Relaxed surfaces of Ga2Te2S (Imm2)

Miller indices refer to the conventional cell with roughly a = 4.1 Å, b = 11.9 Å, c = 5.5 Å. A slab's termination, or an adsorbate's site, needn't be the most stable one. Unless it was free, the lattice is the bulk crystal's, which may come from another functional.

A (110) slab with O added as an adsorbate (Ga4OS2Te4), relaxed in r2SCAN+rVV10 with the first 5 atoms held:
11
Lattice="5.7514 0 0 -2.8757 6.3324 0 0 0 20.8391" pbc="T T F"
Te 4.207 2.658 5.665
S 1.166 0.084 7.04
Ga 3.11 4.439 7.075
Ga -0.221 1.736 7.672
Te 1.077 3.913 8.614
Te 4.047 1.105 9.802
Ga 2.751 3.303 10.595
S -1.669 5.04 11.232
Ga 0.136 0.951 11.637
O 3.06 5.62 12.448
Te 1.514 2.71 12.762
